Relaxed structures: Sr2TeF2

In Sr2TeF2, every Sr atom was replaced by Mg or Ca. Each began in the structure of Sr2TeF2, and the atoms and the lattice relaxed within its symmetry.

Sr2TeF2 (I4/mmm), relaxed in PBEsol (VASP):
{"group": "I4/mmm", "cell": {"a": 4.121, "c": 13.099}, "sites": [["F", "4d", 0, 0.5, 0.25], ["Sr", "4e", 0, 0, 0.3542], ["Te", "2a", 0, 0, 0]]}

Mg2TeF2 (I4/mmm), unstable to distortion according to a learned potential, relaxed in PBEsol (VASP):
{"group": "I4/mmm", "cell": {"a": 3.67, "c": 11.331}, "sites": [["F", "4d", 0, 0.5, 0.25], ["Mg", "4e", 0, 0, 0.348], ["Te", "2a", 0, 0, 0]]}

Ca2TeF2 (I4/mmm), relaxed in PBEsol (VASP):
{"group": "I4/mmm", "cell": {"a": 3.926, "c": 12.371}, "sites": [["Ca", "4e", 0, 0, 0.3517], ["F", "4d", 0, 0.5, 0.25], ["Te", "2a", 0, 0, 0]]}

Ca2TeF2 (I4/mmm), held on the lattice of Sr2TeF2, relaxed in r2SCAN (VASP):
{"group": "I4/mmm", "cell": {"a": 4.165, "c": 13.197}, "sites": [["Ca", "4e", 0, 0, 0.347], ["F", "4d", 0, 0.5, 0.25], ["Te", "2a", 0, 0, 0]]}

Ca2TeF2 (I4/mmm), held on the lattice of Sr2TeF2, relaxed in PBEsol (VASP):
{"group": "I4/mmm", "cell": {"a": 4.121, "c": 13.098}, "sites": [["Ca", "4e", 0, 0, 0.3474], ["F", "4d", 0, 0.5, 0.25], ["Te", "2a", 0, 0, 0]]}
